Relaxed crystal structures

La2SiN2S2 (Pmmn), relaxed in r2SCAN+rVV10:
{"group": "Pmmn", "origin": 2, "cell": {"a": 3.65, "b": 5.966, "c": 11.893}, "sites": [["La", "2a", 0.25, 0.25, 0.1863], ["La", "2b", 0.25, 0.75, 0.3824], ["Si", "2a", 0.25, 0.25, 0.839], ["N", "4e", 0.25, 0.0186, 0.7606], ["S", "2a", 0.25, 0.25, 0.4381], ["S", "2b", 0.25, 0.75, 0.0422]]}

La2SiN2S2 (P21), relaxed in r2SCAN+rVV10:
{"group": "P2_1", "cell": {"a": 6.736, "b": 5.489, "c": 8.081, "beta": 103.29}, "sites": [["La", "2a", 0.6872, 0.7485, 0.0592], ["La", "2a", 0.7337, 0.23, 0.4167], ["Si", "2a", 0.8582, 0.261, 0.9891], ["N", "2a", 0.9692, -0.0097, -0.0293], ["N", "2a", 0.6824, 0.2544, 0.1134], ["S", "2a", 0.6343, 0.3539, 0.7451], ["S", "2a", 0.8532, 0.7325, 0.4185]]}

La2SiN2S2 (C2221), relaxed in r2SCAN+rVV10:
{"group": "C222_1", "cell": {"a": 4.025, "b": 33.723, "c": 4.01}, "sites": [["La", "4b", 0, 0.0787, 0.25], ["La", "4b", 0, 0.3024, 0.25], ["Si", "4a", 0.2631, 0, 0], ["N", "4b", 0, 0.5314, 0.25], ["N", "4b", 0, 0.9701, 0.25], ["S", "4b", 0, 0.211, 0.25], ["S", "4b", 0, 0.3825, 0.25]]}

La2SiN2S2 (P21), relaxed in r2SCAN+rVV10:
{"group": "P2_1", "cell": {"a": 7.571, "b": 4.095, "c": 9.131, "beta": 106.65}, "sites": [["La", "2a", 0.0447, 0.75, 0.3072], ["La", "2a", 0.4703, 0.2815, 0.2498], ["Si", "2a", 0.1428, -0.0815, 0.0277], ["N", "2a", 0.0154, 0.1917, 0.1068], ["N", "2a", 0.2938, 0.7663, 0.1924], ["S", "2a", 0.3128, 0.1754, 0.9077], ["S", "2a", 0.2593, 0.258, 0.5142]]}

La2SiN2S2 (P-1), relaxed in r2SCAN+rVV10:
{"group": "P-1", "cell": {"a": 4.968, "b": 7.39, "c": 16.02, "alpha": 84.46, "beta": 91.41, "gamma": 92.29}, "sites": [["Si", "2i", 0.0843, 0.1273, 0.0356], ["Si", "2i", 0.5635, 0.355, 0.0345], ["N", "2i", -0.0633, 0.9133, 0.0709], ["N", "2i", 0.5165, 0.5707, 0.0709], ["N", "2i", 0.3866, 0.1726, 0.0805], ["N", "2i", 0.8964, 0.3107, 0.0487], ["La", "2i", 0.6537, 0.0079, 0.1749], ["La", "2i", 0.0429, 0.5764, 0.1219], ["S", "2i", 0.1863, 0.8184, 0.2672], ["S", "2i", 0.783, 0.3165, 0.2702], ["La", "2i", 0.2268, 0.112, 0.3837], ["La", "2i", 0.7579, 0.6002, 0.383], ["S", "2i", 0.2487, 0.4583, 0.4358], ["S", "2i", 0.7303, 0.9528, 0.4317]]}

La2SiN2S2 (P-1), relaxed in r2SCAN+rVV10:
{"group": "P-1", "cell": {"a": 5.516, "b": 5.994, "c": 16.635, "alpha": 89.8, "beta": 96.22, "gamma": 92.43}, "sites": [["Si", "2i", 0.0738, 0.139, 0.0455], ["Si", "2i", 0.5737, 0.3653, 0.0462], ["N", "2i", -0.0271, 0.8624, 0.0602], ["N", "2i", 0.4771, 0.6375, 0.0594], ["N", "2i", 0.3606, 0.2037, 0.0908], ["N", "2i", 0.8611, 0.2975, 0.0868], ["La", "2i", 0.6643, 0.9533, 0.1514], ["La", "2i", 0.1638, 0.5531, 0.1517], ["S", "2i", 0.1723, 0.9816, 0.2581], ["S", "2i", 0.6709, 0.5197, 0.2574], ["La", "2i", 0.4629, 0.2496, 0.3855], ["La", "2i", 0.9645, 0.7492, 0.3911], ["S", "2i", 0.9772, 0.2498, 0.4298], ["S", "2i", 0.4791, 0.7498, 0.4359]]}

La2SiN2S2 (P-1), relaxed in r2SCAN+rVV10:
{"group": "P-1", "cell": {"a": 4.724, "b": 4.585, "c": 14.866, "alpha": 98.65, "beta": 88.32, "gamma": 116.49}, "sites": [["Si", "2i", 0.2293, -0.0503, -0.0003], ["N", "2i", 0.1673, 0.3059, 0.0021], ["N", "2i", 0.5041, 0.0368, 0.0875], ["La", "2i", 0.5737, 0.5913, 0.1454], ["S", "2i", 1.0041, 0.3794, 0.2611], ["La", "2i", 0.3059, 0.0936, 0.3778], ["S", "2i", 0.6711, 0.7884, 0.4267]]}

La2SiN2S2 (P-1), relaxed in r2SCAN+rVV10:
{"group": "P-1", "cell": {"a": 5.621, "b": 5.47, "c": 16.953, "alpha": 90.17, "beta": 87.13, "gamma": 91.75}, "sites": [["Si", "2i", 0.2733, 0.3555, 0.0377], ["Si", "2i", 0.7734, 0.1451, 0.0373], ["N", "2i", 1.0333, 0.206, 0.0902], ["N", "2i", 0.5354, 0.2943, 0.0888], ["N", "2i", 0.1964, 0.6651, 0.0479], ["N", "2i", 0.6974, 0.8333, 0.0477], ["La", "2i", 0.3269, 0.9574, 0.1541], ["La", "2i", 0.8303, 0.5511, 0.1522], ["S", "2i", 0.7854, -0.0012, 0.2573], ["S", "2i", 0.2898, 0.5022, 0.2569], ["La", "2i", 0.0175, 0.2498, 0.3853], ["La", "2i", 0.5171, 0.749, 0.3877], ["S", "2i", 0.51, 0.2494, 0.4342], ["S", "2i", 0.0098, 0.7499, 0.4356]]}

La2SiN2S2 (C2/c), relaxed in r2SCAN+rVV10:
{"group": "C2/c", "cell": {"a": 29.308, "b": 4.707, "c": 8.219, "beta": 91.09}, "sites": [["La", "8f", 0.0615, 0.2486, 0.0895], ["La", "8f", 0.1782, 0.2666, 0.4696], ["Si", "8f", 0.2495, 0.1777, 0.8595], ["N", "8f", 0.2062, 0.2349, 0.0039], ["N", "8f", 0.2463, 0.3214, 0.6717], ["S", "8f", 0.0365, 0.2506, 0.4184], ["S", "8f", 0.1188, 0.2536, 0.7554]]}

La2SiN2S2 (P21/c), relaxed in r2SCAN+rVV10:
{"group": "P2_1/c", "cell": {"a": 15.866, "b": 4.658, "c": 8.094, "beta": 97.8}, "sites": [["La", "4e", 0.1361, 0.0048, 0.5382], ["La", "4e", 0.3914, 0.2747, 0.6016], ["Si", "4e", 0, 0.9238, 0.8597], ["N", "4e", 0.0823, 0.9978, 0.0221], ["N", "4e", 0, 0.0633, 0.6691], ["S", "4e", 0.2564, 0.2608, 0.8177], ["S", "4e", 0.4273, 0.7584, 0.8546]]}

La2SiN2S2 (P-1), relaxed in r2SCAN+rVV10:
{"group": "P-1", "cell": {"a": 5.789, "b": 5.91, "c": 16.39, "alpha": 88.7, "beta": 91.1, "gamma": 99.55}, "sites": [["Si", "2i", 0.0506, 0.1813, 0.0313], ["Si", "2i", 0.5361, 0.1973, 0.0301], ["N", "2i", -0.0198, 0.8959, 0.0707], ["N", "2i", 0.4814, 0.8997, 0.0707], ["N", "2i", 0.3152, 0.3285, 0.0623], ["N", "2i", 0.8221, 0.31, 0.0655], ["La", "2i", 0.1685, 0.6155, 0.1353], ["La", "2i", 0.739, 1.013, 0.1788], ["S", "2i", 0.7402, 0.5231, 0.2559], ["S", "2i", 0.2442, 0.0039, 0.2606], ["La", "2i", 0.4894, 0.2649, 0.39], ["La", "2i", 1.0014, 0.7508, 0.3934], ["S", "2i", 0.9913, 0.252, 0.4269], ["S", "2i", 0.5024, 0.7561, 0.4311]]}

La2SiN2S2 (P21/c), relaxed in r2SCAN+rVV10:
{"group": "P2_1/c", "cell": {"a": 17.023, "b": 6.017, "c": 5.577, "beta": 90.97}, "sites": [["Si", "4e", 0.0447, 0.1369, 0.0594], ["N", "4e", 0.0581, 0.8626, 0.9595], ["N", "4e", 0.0859, 0.2046, 0.3337], ["La", "4e", 0.1464, 0.95, 0.6206], ["S", "4e", 0.2447, 0.9727, 0.102], ["La", "4e", 0.3926, -0.0037, 0.2513], ["S", "4e", 0.4277, 1.0065, 0.7494]]}

La2SiN2S2 (P-1), relaxed in r2SCAN+rVV10:
{"group": "P-1", "cell": {"a": 7.114, "b": 7.122, "c": 20.392, "alpha": 86.66, "beta": 83.37, "gamma": 60.05}, "sites": [["La", "2i", 0.0451, 0.3308, 0.3424], ["La", "2i", 0.1128, 0.6634, 0.1689], ["La", "2i", 0.1754, 0.6671, 0.974], ["La", "2i", 0.275, 0.0041, 0.6576], ["La", "2i", 0.3858, 0.6742, 0.3426], ["La", "2i", 0.4495, 1.0003, 0.1551], ["Si", "2i", 0.087, 0.583, 0.4595], ["Si", "2i", 0.3557, 0.0742, 0.4599], ["Si", "2i", 0.4041, 0.6568, 0.5403], ["N", "2i", 0.0346, 0.6652, 0.3815], ["N", "2i", 0.115, 0.3181, 0.4739], ["N", "2i", 0.2969, 0.6609, 0.6185], ["N", "2i", 0.3265, 0.5752, 0.474], ["N", "2i", 0.3774, 0.9953, 0.3822], ["N", "2i", 0.416, 0.8933, 0.5263], ["S", "2i", 0.1002, 0.9916, 0.2466], ["S", "2i", 0.1687, 0.3521, 0.0758], ["S", "2i", 0.1712, 0.0469, 0.9237], ["S", "2i", 0.2577, 0.3167, 0.7533], ["S", "2i", 0.4075, 0.323, 0.2474], ["S", "2i", 0.4292, 0.6929, 0.0762]]}

La2S3 (P-4m2), relaxed in r2SCAN+rVV10:
{"group": "P-4m2", "cell": {"a": 4.051, "c": 7.93}, "sites": [["La", "2g", 0, 0.5, 0.2341], ["S", "2g", 0, 0.5, 0.8602], ["S", "1d", 0, 0, 0.5]]}

La2S3 (R-3c), relaxed in r2SCAN+rVV10:
{"group": "R-3c", "cell": {"a": 7.349, "c": 18.854}, "sites": [["La", "12c", 0, 0, 0.3565], ["S", "18e", 0.2914, 0, 0.25]]}
